Relaxed structures: I4/mmm NbGa3(101) on Fm-3m CaO(100)

5 cells of NbGa3(101) on 8 of CaO(100), with [10-1] along [010]; the film is strained by +1.5% and +1.2% in the plane and −0.8% along its normal. The learned potential PET-MAD placed the film on the substrate, for up to three pairs of terminations. DFT then relaxed up to 6 Å on each side of the interface, with the rest of the substrate held and the rest of the film rigid, and the same atoms of each slab alone.

The interface (64 Ca, 60 Ga, 20 Nb and 64 O atoms), relaxed in r2SCAN+rVV10:
208
Lattice="-6.7783 6.7783 0 -3.3892 -10.1675 0 0 0 44.8" pbc="T T F"
O -3.39 -6.781 6.595
Ca -5.083 -5.087 6.564
O -6.779 -3.392 6.595
O -3.39 -3.392 6.595
Ca -8.472 -1.698 6.564
Ca -5.083 -1.698 6.564
Ca -1.694 -1.697 6.564
O -6.779 -0.003 6.595
O -3.39 -0.003 6.595
O -0.001 -0.003 6.595
Ca -8.472 1.692 6.564
Ca -5.083 1.692 6.564
Ca -1.694 1.692 6.564
O -6.779 3.386 6.595
O -3.39 3.386 6.595
Ca -5.083 5.081 6.564
Ca -3.389 -6.779 8.93
O -5.085 -5.084 8.94
O -1.695 -5.084 8.94
Ca -6.778 -3.39 8.93
Ca -3.389 -3.39 8.93
O -8.474 -1.695 8.94
O -5.085 -1.695 8.94
O -1.695 -1.695 8.94
Ca -6.778 -0.001 8.93
Ca -3.389 -0.001 8.93
O -5.085 1.694 8.94
O -1.695 1.694 8.94
Ca -6.778 3.388 8.93
Ca -3.389 3.388 8.93
O -5.085 5.084 8.94
Ca -6.778 6.777 8.93
O -3.389 -6.778 11.321
Ca -5.084 -5.084 11.321
Ca -1.695 -5.084 11.321
O -6.778 -3.389 11.321
O -3.389 -3.389 11.321
Ca -8.473 -1.695 11.321
Ca -5.084 -1.695 11.321
Ca -1.695 -1.695 11.321
O -6.778 0 11.321
O -3.389 0 11.321
O 0 0 11.321
Ca -5.084 1.695 11.321
Ca -1.695 1.695 11.321
O -6.778 3.389 11.321
O -3.389 3.389 11.321
Ca -5.084 5.084 11.321
Ca -3.389 -6.778 13.718
O -5.084 -5.084 13.718
O -1.695 -5.084 13.718
Ca -6.778 -3.389 13.718
Ca -3.389 -3.389 13.718
O -8.473 -1.695 13.718
O -5.084 -1.695 13.718
O -1.695 -1.695 13.718
Ca -6.778 0 13.718
Ca -3.389 0 13.718
Ca 0 0 13.718
O -5.084 1.695 13.718
O -1.695 1.695 13.718
Ca -6.778 3.389 13.718
Ca -3.389 3.389 13.718
O -5.084 5.084 13.718
O -3.389 -6.778 16.114
Ca -5.084 -5.084 16.114
Ca -1.695 -5.084 16.114
O -6.778 -3.389 16.114
O -3.389 -3.389 16.114
Ca -8.473 -1.695 16.114
Ca -5.084 -1.695 16.114
Ca -1.695 -1.695 16.114
O -6.778 0 16.114
O -3.389 0 16.114
O 0 0 16.114
Ca -5.084 1.695 16.114
Ca -1.695 1.695 16.114
O -6.778 3.389 16.114
O -3.389 3.389 16.114
Ca -5.084 5.084 16.114
Ca -3.389 -6.778 18.511
O -5.084 -5.084 18.511
O -1.695 -5.084 18.511
Ca -6.778 -3.389 18.511
Ca -3.389 -3.389 18.511
O -8.473 -1.695 18.511
O -5.084 -1.695 18.511
O -1.695 -1.695 18.511
Ca -6.778 0 18.511
Ca -3.389 0 18.511
Ca 0 0 18.511
O -5.084 1.695 18.511
O -1.695 1.695 18.511
Ca -6.778 3.389 18.511
Ca -3.389 3.389 18.511
O -5.084 5.084 18.511
O -6.743 -6.778 20.907
O -3.392 -6.773 20.918
Ca -5.086 -5.079 20.893
O -6.761 -3.403 20.9
O -3.389 -3.423 20.907
Ca -8.456 -1.71 20.88
Ca -5.081 -1.69 20.874
Ca -1.703 -1.709 20.895
O -6.782 0.017 20.904
O -3.367 0.02 20.903
O -0.014 0.006 20.901
Ca -8.464 1.692 20.903
Ca -5.068 1.705 20.897
Ca -1.69 1.687 20.902
O -6.795 3.368 20.902
Ca -5.086 5.083 20.872
O -5.068 -1.693 23.114
O -5.078 5.074 23.107
Ca -3.418 -6.747 23.225
O -8.461 -1.703 23.155
O -1.739 -1.735 23.216
O -5.039 1.744 23.229
O -5.048 -8.467 23.349
Ca -6.711 -3.452 23.293
Ca -3.444 -3.32 23.336
Ca -6.631 0.017 23.339
Ca -3.369 -0.003 23.277
Ca -6.773 3.375 23.276
Ca -3.455 3.45 23.334
Ca -6.791 6.631 23.334
O -5.063 -5.102 23.385
O -8.475 1.665 23.352
Ga -8.398 -1.773 25.05
Ga -4.976 -8.127 25.402
Ga -2.049 -5.19 25.405
Ga -4.376 -0.561 25.992
Ga -6.229 4.373 25.989
Nb -4.874 -5.302 26.143
Ga -7.45 -4.792 26.334
Ga -5.369 -2.73 26.35
Nb -4.362 2.199 26.44
Nb -2.208 -2.425 26.459
Nb -9.77 -3.195 26.698
Nb -6.979 -0.406 26.707
Ga -3.016 -7.163 27.023
Ga -2.285 0.32 27.11
Ga -7.108 2.278 27.116
Ga -5.88 -6.984 27.997
Ga -3.193 -4.298 28.002
Ga -7.638 -2.539 28.042
Ga -5.139 0.468 28.273
Ga -7.241 5.125 28.271
Ga -5.896 -4.287 28.825
Ga -3.307 -1.541 28.85
Ga -5.236 3.304 28.847
Ga -3.928 -8.904 28.976
Ga -8.053 0.535 28.977
Nb -4.012 -6.165 29.832
Nb -8.743 -4.131 29.894
Nb -1.316 -3.508 29.877
Nb -6.043 -1.427 29.892
Nb -3.275 1.31 29.875
Ga -6.787 -6.077 30.611
Ga -4.097 -3.387 30.606
Ga -8.813 -1.363 30.646
Ga -1.401 -0.67 30.655
Ga -6.115 1.398 30.655
Ga -4.829 -8.059 31.551
Ga -2.118 -5.348 31.551
Ga -6.862 -3.315 31.551
Ga -4.151 -0.603 31.551
Ga -6.185 4.141 31.551
Ga -4.899 -5.275 32.41
Ga -9.644 -3.242 32.41
Ga -2.187 -2.564 32.41
Ga -6.932 -0.53 32.41
Ga -4.221 2.181 32.41
Nb -2.935 -7.241 33.272
Nb -7.68 -5.208 33.272
Nb -4.968 -2.497 33.272
Nb -2.257 0.215 33.272
Nb -7.002 2.248 33.272
Ga -5.714 -7.171 34.139
Ga -3.002 -4.46 34.139
Ga -7.747 -2.426 34.139
Ga -5.036 0.285 34.139
Ga -7.069 5.03 34.139
Ga -3.736 -9.151 35.014
Ga -5.77 -4.406 35.014
Ga -3.058 -1.694 35.014
Ga -7.803 0.339 35.014
Ga -5.092 3.05 35.014
Ga -3.805 -6.368 35.801
Ga -8.549 -4.335 35.801
Ga -5.838 -1.623 35.801
Ga -3.127 1.088 35.801
Ga -7.871 3.121 35.801
Nb -6.605 -6.28 36.725
Nb -3.894 -3.568 36.725
Nb -8.639 -1.535 36.725
Nb -1.183 -0.857 36.725
Nb -5.928 1.177 36.725
Ga -4.529 -8.354 37.691
Ga -6.562 -3.609 37.691
Ga -3.851 -0.898 37.691
Ga -8.595 1.136 37.691
Ga -5.884 3.847 37.691
Ga -4.359 -5.812 38.312
Ga -9.104 -3.779 38.312
Ga -1.648 -3.101 38.312
Ga -6.392 -1.067 38.312
Ga -3.681 1.644 38.312

The strained slab of I4/mmm NbGa3(101) alone (60 Ga and 20 Nb atoms), relaxed in r2SCAN+rVV10:
80
Lattice="-6.7783 6.7783 0 -3.3892 -10.1675 0 0 0 26.88" pbc="T T F"
Ga -9.241 -0.919 6.712
Ga -4.992 -7.812 7.337
Ga -2.351 -5.173 7.331
Ga -4.437 -0.405 7.36
Ga -6.38 4.429 7.372
Nb -4.919 -5.246 8.318
Nb -9.735 -3.119 8.277
Nb -2.276 -2.508 8.268
Nb -7.045 -0.432 8.287
Nb -4.278 2.272 8.271
Ga -2.291 0.243 8.607
Ga -7.029 2.296 8.636
Ga -7.687 -5.121 8.794
Ga -5.044 -2.474 8.812
Ga -3.022 -7.142 9.196
Ga -7.601 -2.568 9.69
Ga -5.8 -7.127 9.918
Ga -3.039 -4.374 9.921
Ga -5.081 0.357 9.882
Ga -7.144 5.088 9.883
Ga -3.927 -9.064 10.721
Ga -3.223 -1.518 10.672
Ga -7.878 0.533 10.727
Ga -5.263 3.227 10.674
Ga -5.897 -4.272 10.755
Nb -8.716 -4.149 11.648
Nb -3.978 -6.19 11.657
Nb -1.26 -3.478 11.667
Nb -6.016 -1.448 11.652
Nb -3.3 1.259 11.666
Ga -6.785 -6.123 12.44
Ga -4.045 -3.384 12.441
Ga -8.781 -1.387 12.389
Ga -1.353 -0.71 12.441
Ga -6.067 1.353 12.444
Ga -4.794 -8.088 13.343
Ga -2.083 -5.377 13.343
Ga -6.827 -3.343 13.343
Ga -4.116 -0.632 13.343
Ga -6.15 4.113 13.343
Ga -4.864 -5.304 14.202
Ga -9.609 -3.27 14.202
Ga -2.152 -2.592 14.202
Ga -6.897 -0.559 14.202
Ga -4.186 2.152 14.202
Nb -2.9 -7.27 15.064
Nb -7.645 -5.236 15.064
Nb -4.933 -2.525 15.064
Nb -2.222 0.186 15.064
Nb -6.967 2.22 15.064
Ga -5.679 -7.199 15.93
Ga -2.967 -4.488 15.93
Ga -7.712 -2.455 15.93
Ga -5.001 0.257 15.93
Ga -7.034 5.002 15.93
Ga -3.701 -9.179 16.806
Ga -5.735 -4.434 16.806
Ga -3.024 -1.723 16.806
Ga -7.768 0.311 16.806
Ga -5.057 3.022 16.806
Ga -3.77 -6.397 17.593
Ga -8.514 -4.363 17.593
Ga -5.803 -1.652 17.593
Ga -3.092 1.06 17.593
Ga -7.837 3.093 17.593
Nb -6.57 -6.308 18.517
Nb -3.859 -3.597 18.517
Nb -8.604 -1.563 18.517
Nb -1.148 -0.885 18.517
Nb -5.893 1.148 18.517
Ga -4.494 -8.382 19.483
Ga -6.527 -3.637 19.483
Ga -3.816 -0.926 19.483
Ga -8.561 1.108 19.483
Ga -5.849 3.819 19.483
Ga -4.324 -5.841 20.104
Ga -9.069 -3.807 20.104
Ga -1.613 -3.129 20.104
Ga -6.357 -1.096 20.104
Ga -3.646 1.615 20.104

The interface (64 Ca, 60 Ga, 20 Nb and 64 O atoms), relaxed in r2SCAN+rVV10:
208
Lattice="-6.7783 6.7783 0 -3.3892 -10.1675 0 0 0 46.08" pbc="T T F"
Ca -5.083 -5.087 7.02
Ca -8.472 -1.698 7.02
Ca -5.083 -1.698 7.02
Ca -1.694 -1.697 7.02
Ca -8.472 1.692 7.02
Ca -5.083 1.692 7.02
Ca -1.694 1.692 7.02
Ca -5.083 5.081 7.02
O -3.39 -6.781 7.051
O -6.779 -3.392 7.051
O -3.39 -3.392 7.051
O -6.779 -0.003 7.051
O -3.39 -0.003 7.051
O -0.001 -0.003 7.051
O -6.779 3.386 7.051
O -3.39 3.386 7.051
Ca -3.389 -6.779 9.386
O -5.085 -5.084 9.396
O -1.695 -5.084 9.396
Ca -6.778 -3.39 9.386
Ca -3.389 -3.39 9.386
O -8.474 -1.695 9.396
O -5.085 -1.695 9.396
O -1.695 -1.695 9.396
Ca -6.778 -0.001 9.386
Ca -3.389 -0.001 9.386
O -5.085 1.694 9.396
O -1.695 1.694 9.396
Ca -6.778 3.388 9.386
Ca -3.389 3.388 9.386
O -5.085 5.084 9.396
Ca -6.778 6.777 9.386
O -3.389 -6.778 11.778
Ca -5.084 -5.084 11.778
Ca -1.695 -5.084 11.778
O -6.778 -3.389 11.778
O -3.389 -3.389 11.778
Ca -8.473 -1.695 11.778
Ca -5.084 -1.695 11.778
Ca -1.695 -1.695 11.778
O -6.778 0 11.778
O -3.389 0 11.778
O 0 0 11.778
Ca -5.084 1.695 11.778
Ca -1.695 1.695 11.778
O -6.778 3.389 11.778
O -3.389 3.389 11.778
Ca -5.084 5.084 11.778
Ca -3.389 -6.778 14.174
O -5.084 -5.084 14.174
O -1.695 -5.084 14.174
Ca -6.778 -3.389 14.174
Ca -3.389 -3.389 14.174
O -8.473 -1.695 14.174
O -5.084 -1.695 14.174
O -1.695 -1.695 14.174
Ca -6.778 0 14.174
Ca -3.389 0 14.174
Ca 0 0 14.174
O -5.084 1.695 14.174
O -1.695 1.695 14.174
Ca -6.778 3.389 14.174
Ca -3.389 3.389 14.174
O -5.084 5.084 14.174
O -3.389 -6.778 16.571
Ca -5.084 -5.084 16.571
Ca -1.695 -5.084 16.571
O -6.778 -3.389 16.571
O -3.389 -3.389 16.571
Ca -8.473 -1.695 16.571
Ca -5.084 -1.695 16.571
Ca -1.695 -1.695 16.571
O -6.778 0 16.571
O -3.389 0 16.571
O 0 0 16.571
Ca -5.084 1.695 16.571
Ca -1.695 1.695 16.571
O -6.778 3.389 16.571
O -3.389 3.389 16.571
Ca -5.084 5.084 16.571
Ca -3.389 -6.778 18.968
O -5.084 -5.084 18.968
O -1.695 -5.084 18.968
Ca -6.778 -3.389 18.968
Ca -3.389 -3.389 18.968
O -8.473 -1.695 18.968
O -5.084 -1.695 18.968
O -1.695 -1.695 18.968
Ca -6.778 0 18.968
Ca -3.389 0 18.968
Ca 0 0 18.968
O -5.084 1.695 18.968
O -1.695 1.695 18.968
Ca -6.778 3.389 18.968
Ca -3.389 3.389 18.968
O -5.084 5.084 18.968
Ca -5.078 -5.079 21.324
Ca -8.471 -1.695 21.339
Ca -1.694 -1.696 21.338
Ca -5.088 1.689 21.323
O -3.383 3.384 21.318
O -3.368 -6.804 21.368
O -6.799 -3.367 21.373
O -3.356 -3.363 21.37
Ca -5.08 -1.7 21.363
O -6.803 -0.032 21.37
O -3.362 -0.021 21.369
Ca -8.467 1.691 21.362
Ca -1.691 1.692 21.352
O -6.8 3.411 21.372
Ca -5.079 5.079 21.351
O -6.778 6.778 21.389
O -5.08 -8.474 23.636
O -5.074 -5.086 23.582
O -1.704 -5.094 23.616
O -5.072 -1.685 23.618
O -5.079 1.685 23.58
O -5.086 5.086 23.602
Ca -3.363 3.363 23.676
Ca -3.469 -6.701 23.775
Ca -6.702 -3.484 23.797
Ca -10.159 -3.395 23.764
Ca -3.393 -3.432 23.773
Ca -6.734 0.006 23.774
Ca -3.465 0.081 23.777
Ca -6.683 3.314 23.794
O -8.531 -1.707 24.065
O -1.681 -1.633 24.071
Ga -8.761 -1.779 25.986
Ga -1.598 -1.401 25.991
Ga -7.536 -5.994 26.423
Ga -4.85 -3.128 26.42
Ga -7.023 1.482 26.407
Ga -2.701 -5.73 27.024
Ga -4.43 -0.677 27.03
Ga -7.202 -3.591 27.137
Ga -1.759 1.749 27.07
Ga -6.559 3.825 27.134
Nb -9.974 -3.571 27.8
Nb -5.215 -5.656 28.014
Nb -2.55 -2.934 27.978
Nb -7.225 -0.829 27.97
Nb -4.489 1.84 28
Ga -3.225 -7.596 28.73
Ga -2.559 -0.157 28.739
Ga -7.971 -5.572 28.933
Ga -5.283 -2.808 28.909
Ga -7.349 1.903 28.901
Ga -8.115 -2.733 29.644
Ga -7.417 4.738 29.641
Ga -6.005 -7.54 29.693
Ga -3.321 -4.842 29.676
Ga -5.317 -0.05 29.677
Ga -4.08 -9.464 30.503
Ga -3.377 -1.994 30.538
Ga -8.159 0 30.536
Ga -6.092 -4.721 30.555
Ga -5.433 2.712 30.551
Nb -4.157 -6.691 31.425
Nb -8.909 -4.634 31.389
Nb -1.437 -3.96 31.396
Nb -6.196 -1.936 31.401
Nb -3.463 0.778 31.426
Ga -6.939 -6.602 32.276
Ga -4.228 -3.891 32.276
Ga -8.973 -1.857 32.276
Ga -1.517 -1.179 32.276
Ga -6.261 0.854 32.276
Ga -4.978 -8.568 33.132
Ga -2.267 -5.857 33.132
Ga -7.012 -3.823 33.132
Ga -4.3 -1.112 33.132
Ga -6.334 3.633 33.132
Ga -5.048 -5.784 33.991
Ga -9.793 -3.751 33.991
Ga -2.337 -3.073 33.991
Ga -7.082 -1.039 33.991
Ga -4.37 1.672 33.991
Nb -3.094 -7.74 34.801
Nb -7.839 -5.707 34.801
Nb -5.127 -2.996 34.801
Nb -2.416 -0.284 34.801
Nb -7.161 1.749 34.801
Ga -5.888 -7.653 35.755
Ga -3.177 -4.942 35.755
Ga -7.921 -2.908 35.755
Ga -5.21 -0.197 35.755
Ga -7.244 4.548 35.755
Ga -3.993 -9.549 36.537
Ga -6.027 -4.805 36.537
Ga -3.315 -2.093 36.537
Ga -8.06 -0.06 36.537
Ga -5.349 2.652 36.537
Ga -4.104 -6.727 37.772
Ga -8.849 -4.694 37.772
Ga -1.393 -4.016 37.772
Ga -6.138 -1.983 37.772
Ga -3.426 0.729 37.772
Nb -6.837 -6.705 38.19
Nb -4.126 -3.994 38.19
Nb -8.871 -1.96 38.19
Nb -1.415 -1.282 38.19
Nb -6.159 0.751 38.19
Ga -4.68 -8.862 39.122
Ga -6.713 -4.117 39.122
Ga -4.002 -1.406 39.122
Ga -8.747 0.627 39.122
Ga -6.036 3.339 39.122

The strained slab of I4/mmm NbGa3(101) alone (60 Ga and 20 Nb atoms), relaxed in r2SCAN+rVV10:
80
Lattice="-6.7783 6.7783 0 -3.3892 -10.1675 0 0 0 25.92" pbc="T T F"
Ga -2.784 -8.046 6.541
Ga -7.529 -6.012 6.541
Ga -4.815 -3.303 6.539
Ga -2.104 -0.592 6.539
Ga -6.848 1.441 6.538
Ga -5.259 -8.289 7.234
Ga -2.547 -5.577 7.235
Ga -7.292 -3.543 7.234
Ga -4.58 -0.833 7.236
Ga -6.615 3.912 7.235
Nb -5.184 -5.649 8.191
Nb -9.928 -3.615 8.191
Nb -2.472 -2.937 8.191
Nb -7.217 -0.904 8.191
Nb -4.505 1.808 8.191
Ga -3.23 -7.604 9.079
Ga -7.974 -5.57 9.079
Ga -5.263 -2.86 9.078
Ga -2.551 -0.148 9.078
Ga -7.296 1.885 9.078
Ga -6.022 -7.523 9.895
Ga -3.31 -4.812 9.895
Ga -8.055 -2.778 9.895
Ga -5.344 -0.067 9.895
Ga -7.377 4.678 9.895
Ga -4.056 -9.489 10.745
Ga -6.09 -4.744 10.745
Ga -3.379 -2.033 10.745
Ga -8.123 0.001 10.745
Ga -5.412 2.712 10.745
Nb -4.128 -6.705 11.619
Nb -8.873 -4.672 11.619
Nb -1.417 -3.994 11.619
Nb -6.162 -1.96 11.619
Nb -3.451 0.751 11.619
Ga -6.917 -6.627 12.491
Ga -4.205 -3.916 12.491
Ga -8.95 -1.882 12.491
Ga -1.494 -1.204 12.491
Ga -6.239 0.829 12.491
Ga -4.955 -8.593 13.347
Ga -2.244 -5.882 13.347
Ga -6.989 -3.848 13.347
Ga -4.278 -1.137 13.347
Ga -6.311 3.608 13.347
Ga -5.025 -5.809 14.206
Ga -9.77 -3.775 14.206
Ga -2.314 -3.098 14.206
Ga -7.059 -1.064 14.206
Ga -4.347 1.647 14.206
Nb -3.071 -7.765 15.015
Nb -7.816 -5.732 15.015
Nb -5.105 -3.021 15.015
Nb -2.393 -0.309 15.015
Nb -7.138 1.724 15.015
Ga -5.865 -7.678 15.97
Ga -3.154 -4.967 15.97
Ga -7.899 -2.933 15.97
Ga -5.187 -0.222 15.97
Ga -7.221 4.523 15.97
Ga -3.971 -9.574 16.752
Ga -6.004 -4.83 16.752
Ga -3.293 -2.118 16.752
Ga -8.037 -0.085 16.752
Ga -5.326 2.627 16.752
Ga -4.082 -6.752 17.986
Ga -8.826 -4.719 17.986
Ga -1.37 -4.041 17.986
Ga -6.115 -2.007 17.986
Ga -3.404 0.704 17.986
Nb -6.815 -6.73 18.404
Nb -4.103 -4.019 18.404
Nb -8.848 -1.985 18.404
Nb -1.392 -1.307 18.404
Nb -6.137 0.726 18.404
Ga -4.657 -8.887 19.337
Ga -6.691 -4.142 19.337
Ga -3.979 -1.431 19.337
Ga -8.724 0.603 19.337
Ga -6.013 3.314 19.337
